Relaxed point defects in Si3As4 (I-42m)

Each is one defect in a periodic cell, named by the atoms that it adds and removes. Nearby atoms may have rearranged, and its site needn't be the most stable one. Unless it was free, the lattice is the bulk crystal's, which may come from another functional.

One As vacancy (As31Si24, charge -3), relaxed in r2SCAN+rVV10:
55
Lattice="-10.6505 0 0 0 -10.6505 0 -5.3253 -5.3253 10.6389" pbc="T T T"
Si -2.616 -7.96 0.028
Si -2.639 -2.658 0.001
Si -7.946 -2.634 0.031
Si -8.275 -8.395 0.256
As -4.099 -9.419 1.197
As -6.702 -6.71 1.151
As -9.426 -4.093 1.205
As -4.095 -4.097 1.225
As -1.194 -1.195 1.235
As -1.141 -6.63 1.282
As -6.641 -1.143 1.274
Si -8.34 -10.18 2.373
Si -10.33 -8.283 2.488
Si -7.993 -5.381 2.649
Si -2.61 -5.353 2.638
Si -5.365 -2.623 2.613
Si -2.657 -10.643 2.686
Si -5.32 -7.963 2.661
Si -10.59 -2.631 2.702
As -9.139 -11.967 4.029
As -12.037 -9.175 4.049
As -3.9 -12.114 4.122
As -6.794 -9.145 4.057
As -9.197 -6.812 4.105
As -3.834 -6.784 4.122
As -12.088 -3.864 4.104
As -6.769 -3.903 4.072
Si -10.672 -10.679 5.281
Si -5.372 -10.623 5.262
Si -10.625 -5.336 5.292
Si -5.326 -5.348 5.294
As -12.097 -12.085 6.521
As -6.786 -12.087 6.506
As -9.238 -9.216 6.52
As -3.919 -9.227 6.502
As -12.092 -6.758 6.51
As -6.785 -6.774 6.534
As -3.914 -3.896 6.526
As -9.191 -3.846 6.507
Si -10.666 -13.327 7.984
Si -5.311 -13.27 8.002
Si -13.328 -10.672 8.003
Si -7.98 -10.641 7.989
Si -10.657 -7.979 7.995
Si -5.324 -7.982 7.993
Si -13.28 -5.307 7.988
Si -7.963 -5.292 8.006
As -11.883 -14.756 9.449
As -9.435 -11.865 9.445
As -11.856 -9.442 9.447
As -14.739 -6.521 9.45
As -6.489 -14.742 9.471
As -14.672 -11.959 9.48
As -6.505 -9.456 9.465
As -9.44 -6.514 9.465

One As vacancy (As31Si24, charge +1), loosely relaxed in r2SCAN+rVV10:
55
Lattice="-10.6505 0 0 0 -10.6505 0 -5.3253 -5.3253 10.6389" pbc="T T T"
Si -2.714 -2.676 -0.001
Si -7.99 -2.601 0.003
Si -8.297 -7.976 0.154
As -6.608 -6.594 1.143
As -4.073 -9.363 1.164
As -9.419 -4.081 1.245
As -4.19 -4.089 1.236
As -1.199 -1.24 1.177
As -1.206 -6.66 1.32
As -6.644 -1.077 1.307
Si -9.708 -8.59 2.233
Si -2.61 -10.595 2.6
Si -5.339 -7.981 2.645
Si -2.684 -5.324 2.641
Si -7.925 -5.302 2.661
Si -10.65 -2.657 2.707
Si -5.347 -2.575 2.704
Si -8.181 -10.518 2.768
As -11.732 -9.1 3.697
As -8.983 -6.922 4.016
As -3.76 -12.084 4.122
As -3.865 -6.812 4.128
As -12.092 -3.921 4.132
As -9.198 -12.122 4.218
As -6.73 -9.171 4.178
As -6.79 -3.835 4.156
Si -10.618 -5.482 5.192
Si -5.266 -10.655 5.286
Si -10.692 -10.618 5.287
Si -5.341 -5.344 5.314
As -6.766 -12.078 6.49
As -12.185 -12.037 6.518
As -9.236 -9.181 6.502
As -12.12 -6.836 6.499
As -3.889 -3.883 6.499
As -3.894 -9.174 6.576
As -6.82 -6.767 6.554
As -9.318 -3.968 6.558
Si -8.013 -10.636 7.939
Si -10.791 -13.335 7.999
Si -5.348 -13.324 7.962
Si -13.334 -10.613 8.038
Si -10.671 -8.006 7.996
Si -5.367 -7.969 8.032
Si -13.33 -5.336 7.966
Si -8.012 -5.317 8.026
As -14.899 -11.799 9.448
As -9.514 -11.829 9.365
As -12.018 -14.754 9.541
As -6.53 -14.744 9.471
As -6.58 -9.492 9.48
As -11.851 -9.445 9.52
As -14.793 -6.481 9.457
As -9.504 -6.515 9.468
Si -7.975 -13.2 10.542

One As vacancy (As31Si24, charge -1), relaxed in r2SCAN+rVV10:
55
Lattice="-10.6505 0 0 0 -10.6505 0 -5.3253 -5.3253 10.6389" pbc="T T T"
Si -8.443 -8.44 0.706
As -1.278 -6.463 1.13
As -6.471 -1.26 1.148
As -4.129 -9.397 1.207
As -6.755 -6.764 1.208
As -9.419 -4.1 1.212
As -4.142 -4.138 1.24
As -1.221 -1.233 1.171
Si -7.942 -10.423 2.333
Si -10.425 -7.925 2.299
Si -2.633 -10.616 2.624
Si -5.293 -7.944 2.704
Si -7.956 -5.304 2.678
Si -2.647 -5.32 2.686
Si -10.599 -2.618 2.659
Si -5.307 -2.645 2.685
As -9.093 -11.926 3.938
As -11.924 -9.107 3.87
As -9.193 -6.779 4.048
As -3.813 -12.088 4.126
As -6.756 -9.199 4.073
As -12.077 -3.833 4.12
As -6.767 -3.848 4.145
As -3.828 -6.77 4.178
Si -10.605 -10.593 5.229
Si -5.321 -10.661 5.291
Si -10.654 -5.348 5.305
Si -5.304 -5.305 5.329
As -12.076 -12.058 6.464
As -6.776 -12.116 6.499
As -3.862 -9.259 6.543
As -9.197 -9.166 6.514
As -12.117 -6.783 6.511
As -6.761 -6.759 6.514
As -9.269 -3.881 6.565
As -3.894 -3.86 6.557
Si -10.775 -13.346 8.037
Si -5.328 -13.282 8.032
Si -13.334 -10.746 8.041
Si -7.996 -10.66 7.953
Si -10.674 -7.999 7.989
Si -5.32 -7.989 7.979
Si -13.294 -5.314 8.005
Si -7.975 -5.318 7.992
As -9.486 -11.858 9.405
As -6.513 -9.483 9.433
As -14.757 -6.527 9.446
As -9.452 -6.522 9.443
As -6.528 -14.756 9.475
As -11.858 -9.488 9.454
As -11.972 -14.799 9.555
As -14.73 -11.992 9.557
Si -8.02 -13.287 10.614
Si -13.294 -8.005 10.625
Si -8.002 -8.032 10.615

One As vacancy (As31Si24, charge -2, atomic moments summing to 0.5 μB), loosely relaxed in r2SCAN+rVV10:
55
Lattice="-10.6505 0 0 0 -10.6505 0 -5.3253 -5.3253 10.6389" pbc="T T T"
Si -2.64 -7.966 0.018
Si -7.951 -2.659 0.02
Si -8.168 -8.404 0.3
As -4.113 -9.415 1.201
As -6.68 -6.694 1.181
As -1.176 -6.59 1.247
As -9.431 -4.102 1.203
As -4.116 -4.111 1.24
As -6.58 -1.192 1.226
As -1.215 -1.216 1.207
Si -8.22 -10.19 2.28
Si -10.398 -8.195 2.491
Si -5.355 -2.632 2.647
Si -2.655 -10.64 2.667
Si -5.292 -7.949 2.68
Si -8 -5.36 2.666
Si -2.617 -5.348 2.662
Si -10.591 -2.623 2.679
As -9.128 -11.887 3.947
As -12.064 -9.158 4.045
As -6.809 -9.124 4.043
As -3.884 -12.101 4.127
As -9.207 -6.797 4.111
As -6.784 -3.89 4.102
As -12.085 -3.84 4.11
As -3.83 -6.773 4.157
Si -5.377 -10.62 5.249
Si -10.667 -10.647 5.272
Si -10.634 -5.324 5.302
Si -5.329 -5.334 5.313
As -12.09 -12.097 6.504
As -6.781 -12.094 6.502
As -9.231 -9.204 6.52
As -3.912 -9.244 6.533
As -12.096 -6.764 6.502
As -6.781 -6.78 6.531
As -9.212 -3.853 6.533
As -3.908 -3.885 6.532
Si -10.679 -13.32 8.003
Si -5.322 -13.289 8.009
Si -13.328 -10.713 8.015
Si -7.99 -10.652 7.976
Si -10.668 -7.987 7.991
Si -5.328 -7.982 8.006
Si -13.292 -5.321 7.983
Si -7.963 -5.302 8
As -9.446 -11.854 9.449
As -11.859 -9.463 9.446
As -11.859 -14.811 9.451
As -6.503 -14.753 9.477
As -14.684 -12.002 9.525
As -6.515 -9.478 9.458
As -14.739 -6.522 9.459
As -9.44 -6.522 9.454
Si -7.985 -8.011 10.629

One Si vacancy (As32Si23, charge -2), loosely relaxed in r2SCAN+rVV10:
55
Lattice="-10.6505 0 0 0 -10.6505 0 -5.3253 -5.3253 10.6389" pbc="T T T"
Si -2.623 -8.027 0.025
Si -8.002 -2.648 0.045
As -4.108 -9.454 1.178
As -9.414 -9.399 1.204
As -6.541 -6.524 1.225
As -1.195 -6.542 1.176
As -9.47 -4.13 1.173
As -4.125 -4.108 1.224
As -6.519 -1.181 1.174
As -1.251 -1.237 1.202
Si -8.019 -10.721 2.659
Si -2.614 -10.587 2.698
Si -10.716 -8.036 2.698
Si -5.317 -8.006 2.667
Si -8.024 -5.333 2.681
Si -2.643 -5.333 2.667
Si -10.58 -2.632 2.66
Si -5.318 -2.627 2.68
As -3.832 -12.078 4.14
As -9.306 -11.994 4.083
As -12.008 -9.294 4.139
As -6.805 -9.225 4.107
As -9.224 -6.818 4.14
As -3.812 -6.837 4.139
As -12.077 -3.844 4.107
As -6.827 -3.823 4.135
Si -5.328 -10.649 5.313
Si -10.652 -5.322 5.313
Si -5.313 -5.334 5.255
As -6.79 -12.096 6.504
As -11.576 -11.55 6.467
As -9.756 -9.728 6.464
As -3.89 -9.186 6.522
As -12.116 -6.759 6.52
As -6.778 -6.777 6.518
As -9.206 -3.859 6.505
As -3.871 -3.871 6.522
Si -5.333 -13.314 7.965
Si -10.639 -13.245 7.964
Si -8.058 -10.663 7.961
Si -13.246 -10.609 7.966
Si -10.693 -8.055 7.963
Si -5.335 -7.993 7.992
Si -13.308 -5.317 7.995
Si -7.988 -5.318 7.964
As -6.501 -14.801 9.447
As -11.838 -14.731 9.424
As -14.725 -11.856 9.378
As -6.572 -9.464 9.42
As -9.446 -6.577 9.375
As -9.386 -11.915 9.475
As -11.889 -9.41 9.501
As -14.78 -6.523 9.452
Si -13.305 -13.3 10.636
Si -8.001 -7.995 10.633

One interstitial As atom (As33Si24, charge +1), relaxed in r2SCAN+rVV10:
57
Lattice="-10.6505 0 0 0 -10.6505 0 -5.3253 -5.3253 10.6389" pbc="T T T"
Si -8.137 -8.106 0.014
Si -7.975 -2.649 0.047
Si -2.51 -8.092 0.158
As -4.446 -5.03 0.395
As -6.699 -6.66 1.178
As -1.072 -6.561 1.222
As -6.526 -1.132 1.177
As -9.593 -9.567 1.297
As -4.049 -9.454 1.327
As -9.468 -4.008 1.272
As -1.248 -1.099 1.51
As -2.981 -2.874 1.73
Si -2.653 -5.268 2.449
Si -7.962 -5.248 2.639
Si -7.996 -10.677 2.699
Si -5.344 -7.958 2.679
Si -5.158 -2.378 2.7
Si -10.544 -7.934 2.77
Si -10.568 -2.585 2.869
Si -2.593 -10.429 2.951
As -3.84 -6.714 4.038
As -6.605 -3.813 3.986
As -6.833 -9.143 4.102
As -12.065 -3.967 4.144
As -9.052 -6.701 4.187
As -9.068 -12.092 4.283
As -3.848 -11.904 4.348
As -12.003 -8.986 4.338
Si -5.251 -5.282 5.308
Si -10.585 -10.603 5.355
Si -5.398 -10.524 5.396
Si -10.591 -5.297 5.378
As -6.776 -12.144 6.477
As -12.098 -12.048 6.493
As -3.915 -9.087 6.505
As -12.137 -6.705 6.493
As -6.741 -6.722 6.508
As -9.186 -9.169 6.579
As -9.198 -3.825 6.611
As -3.841 -3.827 6.551
Si -13.39 -10.63 7.923
Si -7.865 -10.634 7.922
Si -10.729 -7.956 7.947
Si -10.762 -13.282 8.024
Si -5.335 -13.316 8.006
Si -5.296 -7.898 8
Si -13.292 -5.287 8.017
Si -7.984 -5.337 8.004
As -9.168 -12.029 9.377
As -14.793 -11.843 9.447
As -6.429 -9.467 9.41
As -11.963 -9.445 9.371
As -9.515 -6.548 9.412
As -11.858 -14.774 9.514
As -6.491 -14.837 9.466
As -14.728 -6.491 9.492
Si -8.469 -8.55 10.096

One interstitial As atom (As33Si24, charge +3), relaxed in r2SCAN+rVV10:
57
Lattice="-10.6505 0 0 0 -10.6505 0 -5.3253 -5.3253 10.6389" pbc="T T T"
As -5.188 -5.423 0.029
Si -2.538 -8.066 0.066
Si -8.018 -2.591 0.121
As -9.458 -9.521 1.203
As -4.092 -9.443 1.189
As -1.156 -6.518 1.188
As -9.458 -4.099 1.211
As -6.507 -1.152 1.206
As -1.09 -1.148 1.202
As -6.837 -6.805 1.433
As -3.801 -3.782 1.419
Si -2.611 -10.656 2.641
Si -10.596 -7.997 2.643
Si -7.969 -10.639 2.698
Si -5.235 -8.041 2.736
Si -2.562 -5.377 2.732
Si -8.058 -5.254 2.743
Si -10.623 -2.635 2.699
Si -5.348 -2.553 2.734
As -3.771 -12.131 4.124
As -12.083 -9.172 4.102
As -9.129 -6.831 4.133
As -6.754 -3.846 4.146
As -9.128 -12.13 4.158
As -6.717 -9.208 4.162
As -3.814 -6.792 4.162
As -12.055 -3.89 4.162
Si -5.223 -10.666 5.31
Si -10.612 -10.641 5.267
Si -10.598 -5.381 5.316
Si -5.284 -5.317 5.331
As -12.08 -12.082 6.459
As -6.702 -12.087 6.476
As -9.173 -9.17 6.458
As -3.81 -9.175 6.508
As -12.087 -6.792 6.515
As -6.743 -6.768 6.515
As -9.17 -3.905 6.477
As -3.835 -3.857 6.518
Si -10.699 -13.41 7.858
Si -13.33 -10.717 7.932
Si -7.839 -10.551 7.855
Si -10.542 -7.926 7.934
Si -5.296 -13.318 7.982
Si -5.274 -7.984 7.964
Si -13.27 -5.325 7.97
Si -7.936 -5.311 7.979
As -9.1 -12.147 9.077
As -12.005 -9.253 9.298
As -11.806 -14.797 9.45
As -6.451 -9.446 9.445
As -14.726 -6.53 9.422
As -9.409 -6.484 9.449
As -6.443 -14.815 9.453
As -14.772 -11.845 9.451
Si -13.396 -13.425 10.557
Si -7.83 -7.862 10.551

One interstitial As atom (As33Si24, charge -1), relaxed in r2SCAN+rVV10:
57
Lattice="-10.6505 0 0 0 -10.6505 0 -5.3253 -5.3253 10.6389" pbc="T T T"
Si -7.949 -7.96 0.036
Si -2.647 -7.977 0.02
Si -7.96 -2.677 0.025
As -0.738 -0.779 0.999
As -4.099 -9.455 1.18
As -9.401 -9.39 1.209
As -6.489 -6.485 1.235
As -9.444 -4.122 1.187
As -1.277 -6.505 1.279
As -6.513 -1.272 1.276
As -4.455 -4.464 1.457
As -2.702 -2.753 1.659
Si -2.643 -10.873 2.509
Si -10.785 -2.647 2.547
Si -7.997 -10.676 2.689
Si -10.684 -8.003 2.684
Si -5.294 -8.024 2.692
Si -8.034 -5.352 2.696
Si -2.772 -5.447 2.846
Si -5.455 -2.774 2.836
As -12.158 -9.303 4.033
As -9.228 -12.148 4.087
As -6.786 -9.204 4.118
As -9.192 -6.845 4.137
As -3.921 -12.124 4.181
As -12.071 -3.918 4.175
As -3.892 -6.954 4.299
As -6.944 -3.93 4.281
Si -10.668 -10.676 5.291
Si -5.319 -10.644 5.334
Si -5.36 -5.383 5.326
Si -10.603 -5.34 5.346
As -6.792 -12.075 6.506
As -9.22 -9.218 6.507
As -3.773 -9.21 6.463
As -12.044 -6.76 6.547
As -3.886 -3.903 6.472
As -9.223 -3.812 6.511
As -12.103 -12.101 6.553
As -6.779 -6.781 6.567
Si -5.301 -13.309 7.946
Si -5.23 -8.027 7.903
Si -10.666 -13.322 8.026
Si -13.291 -10.645 8.016
Si -7.981 -10.645 7.972
Si -10.617 -7.999 8.007
Si -13.277 -5.3 7.958
Si -7.985 -5.258 7.952
As -6.508 -14.721 9.423
As -14.769 -11.874 9.436
As -6.424 -9.462 9.37
As -14.698 -6.568 9.381
As -9.416 -6.451 9.397
As -11.851 -14.79 9.476
As -9.424 -11.847 9.454
As -11.814 -9.456 9.488
Si -7.481 -7.533 10.187

One interstitial As atom (As33Si24, charge +2, atomic moments summing to 0.5 μB), relaxed in r2SCAN+rVV10:
57
Lattice="-10.6505 0 0 0 -10.6505 0 -5.3253 -5.3253 10.6389" pbc="T T T"
Si -8.102 -8.13 0.037
Si -2.556 -8.019 0.169
Si -8.009 -2.562 0.162
As -6.689 -6.689 1.23
As -9.561 -9.55 1.321
As -4.053 -9.438 1.301
As -1.133 -6.483 1.255
As -9.471 -4.016 1.288
As -6.503 -1.113 1.259
As -1.241 -1.21 1.398
As -3.096 -3.102 1.705
Si -5.287 -7.957 2.702
Si -7.979 -5.28 2.659
Si -2.549 -5.242 2.732
Si -5.214 -2.5 2.729
Si -7.974 -10.62 2.761
Si -2.573 -10.535 2.839
Si -10.598 -7.935 2.752
Si -10.556 -2.544 2.843
As -3.838 -6.72 4.127
As -6.692 -3.842 4.05
As -6.756 -9.119 4.168
As -9.081 -6.748 4.166
As -11.992 -3.853 4.241
As -9.069 -12.07 4.293
As -3.815 -11.983 4.275
As -12.067 -9.05 4.267
Si -10.61 -10.593 5.342
Si -5.286 -5.277 5.343
Si -5.296 -10.561 5.383
Si -10.552 -5.308 5.366
As -6.714 -12.146 6.449
As -12.084 -12.053 6.524
As -9.182 -9.156 6.533
As -12.111 -6.701 6.467
As -6.749 -6.729 6.539
As -3.844 -9.129 6.589
As -9.159 -3.839 6.582
As -3.851 -3.827 6.56
Si -7.849 -10.634 7.85
Si -10.626 -7.847 7.902
Si -10.735 -13.36 7.981
Si -5.311 -13.293 8.023
Si -13.364 -10.708 7.993
Si -5.3 -7.929 8.012
Si -13.287 -5.297 8
Si -7.936 -5.296 8.027
As -9.194 -12.037 9.261
As -12.017 -9.22 9.304
As -6.455 -9.492 9.396
As -9.46 -6.476 9.443
As -11.845 -14.807 9.51
As -6.484 -14.765 9.508
As -14.777 -11.857 9.517
As -14.734 -6.485 9.477
Si -8.507 -8.543 10.009
As -10.173 -10.235 10.61

One interstitial Si atom (As32Si25, charge +4), relaxed in r2SCAN+rVV10:
57
Lattice="-10.6505 0 0 0 -10.6505 0 -5.3253 -5.3253 10.6389" pbc="T T T"
Si -2.573 -8.077 0.112
Si -8.068 -2.582 0.106
As -4.116 -9.483 1.197
As -9.428 -9.418 1.194
As -1.168 -6.535 1.197
As -9.485 -4.114 1.19
As -6.537 -1.166 1.191
As -1.234 -1.224 1.193
As -6.683 -6.693 1.353
As -3.958 -3.968 1.355
Si -2.663 -10.682 2.674
Si -8.002 -10.637 2.671
Si -5.211 -8.053 2.732
Si -10.62 -7.989 2.674
Si -2.599 -5.441 2.733
Si -8.055 -5.23 2.726
Si -10.665 -2.65 2.67
Si -5.422 -2.596 2.727
As -9.174 -12.129 4.126
As -3.85 -12.147 4.142
As -12.111 -9.191 4.106
As -6.787 -9.175 4.122
As -9.155 -6.801 4.142
As -12.127 -3.864 4.122
As -3.835 -6.818 4.204
As -6.801 -3.851 4.182
Si -10.646 -10.657 5.272
Si -5.322 -10.657 5.302
Si -10.645 -5.329 5.302
Si -5.322 -5.332 5.345
As -12.112 -12.1 6.464
As -6.79 -12.099 6.5
As -9.204 -9.191 6.463
As -3.875 -9.19 6.495
As -12.112 -6.777 6.494
As -6.79 -6.78 6.517
As -9.203 -3.862 6.501
As -3.873 -3.862 6.515
Si -10.744 -13.381 7.914
Si -13.381 -10.726 7.906
Si -7.921 -10.558 7.913
Si -10.577 -7.922 7.905
Si -5.341 -13.323 7.97
Si -5.324 -7.989 7.967
Si -13.314 -5.327 7.966
Si -7.98 -5.311 7.971
As -9.258 -12.044 9.292
As -12.037 -9.265 9.295
As -6.5 -14.801 9.447
As -14.813 -11.84 9.434
As -14.783 -6.519 9.419
As -9.463 -6.49 9.434
As -11.832 -14.825 9.453
As -6.478 -9.471 9.453
Si -13.36 -13.367 10.517
Si -7.936 -7.943 10.517
Si -10.644 -10.657 10.623

As in place of one Si atom (As65Si47, charge +1), relaxed in r2SCAN+rVV10:
112
Lattice="0 -10.6505 -10.6389 -10.6505 0 -10.6389 10.6505 0 -10.6389" pbc="T T T"
As -1.556 -9.096 -27.809
As -3.888 -9.209 -25.389
As 1.497 -9.158 -25.382
As -1.442 -6.763 -25.389
Si -2.676 -10.642 -23.917
Si -5.328 -7.986 -23.924
Si -0.008 -7.975 -23.917
Si -2.664 -5.324 -23.922
Si 2.662 -5.322 -23.931
Si 0.002 -2.665 -23.933
As -1.199 -9.451 -22.467
As -6.532 -9.448 -22.469
As 4.126 -9.442 -22.469
As -4.127 -6.524 -22.466
As 1.205 -6.522 -22.466
As -1.202 -4.118 -22.469
Si -2.666 -7.985 -21.28
Si 2.661 -7.988 -21.279
As -9.443 -9.446 -20.067
As -4.106 -9.437 -20.078
As 1.218 -9.436 -20.077
As 6.531 -9.427 -20.099
As -6.543 -6.548 -20.077
As -1.212 -6.545 -20.078
As 4.112 -6.544 -20.083
As -4.104 -4.107 -20.077
As 1.228 -4.123 -20.099
As -1.203 -1.208 -20.067
Si 7.961 -10.647 -18.629
Si -5.322 -7.988 -18.615
Si 0.002 -7.989 -18.612
Si 5.317 -7.996 -18.622
Si -7.987 -5.325 -18.617
Si -2.662 -5.328 -18.616
Si 2.658 -5.336 -18.622
Si -5.326 -2.664 -18.616
Si 0.007 -2.691 -18.629
As -6.782 -9.193 -17.156
As -1.462 -9.19 -17.155
As 3.858 -9.185 -17.15
As -9.195 -6.78 -17.157
As -3.863 -6.787 -17.156
As 1.463 -6.787 -17.152
As 6.779 -6.779 -17.176
As -6.791 -3.861 -17.155
As -1.459 -3.868 -17.157
As 3.871 -3.871 -17.174
As 1.556 -1.553 -17.173
As -3.871 -1.455 -17.157
Si -0.001 -10.649 -15.964
Si 5.319 -10.649 -15.964
Si -5.326 -5.325 -15.978
Si 0 -5.329 -15.964
As 0.001 -0.001 -16.004
Si 5.326 -5.325 -15.94
As -3.873 -9.206 -14.761
As 1.447 -9.209 -14.755
As -1.446 -6.775 -14.761
As 3.875 -6.777 -14.754
As -9.2 -3.879 -14.761
As 6.779 -3.878 -14.753
As -6.773 -1.449 -14.761
As -6.766 -6.769 -14.748
As -3.88 -3.886 -14.748
As 1.446 -3.891 -14.75
As -1.495 -1.495 -14.744
As 3.891 -1.446 -14.75
Si -5.319 -7.991 -13.293
Si 0 -7.989 -13.294
Si -2.659 -5.332 -13.292
Si 2.667 -5.328 -13.284
Si -5.329 -2.663 -13.294
Si 0.009 -2.677 -13.28
Si 5.329 -2.668 -13.285
Si -7.986 -0.002 -13.293
Si 2.678 -0.01 -13.279
Si 7.99 0 -13.293
As -1.201 -9.448 -11.834
As -4.129 -6.523 -11.834
As 1.199 -6.53 -11.83
As -6.524 -4.126 -11.836
As -1.207 -4.124 -11.83
As 4.122 -4.122 -11.827
As -9.452 -1.2 -11.833
As -4.13 -1.206 -11.828
As 1.194 -1.195 -11.827
As 6.529 -1.2 -11.83
Si -2.665 -7.985 -10.66
Si -7.985 -2.665 -10.66
Si 2.657 -7.991 -10.637
Si -2.662 -2.661 -10.641
Si 2.662 -2.662 -10.642
Si 7.992 -2.657 -10.637
As -1.223 -6.532 -9.461
As -6.527 -1.229 -9.46
As -4.108 -4.111 -9.444
As 1.216 -4.109 -9.439
As -1.214 -1.219 -9.439
As 4.109 -1.217 -9.439
Si -0.004 -7.961 -7.99
Si -2.655 -5.317 -7.984
Si -5.314 -2.658 -7.983
Si 0.001 -2.664 -7.973
Si -7.958 -0.006 -7.991
Si -2.661 -0.002 -7.974
Si 2.663 -0.001 -7.974
As -1.466 -3.86 -6.512
As -3.861 -1.463 -6.513
As 1.459 -1.458 -6.516
Si -0.001 -5.32 -5.325
Si -5.32 0 -5.325
As -1.443 -1.446 -4.116
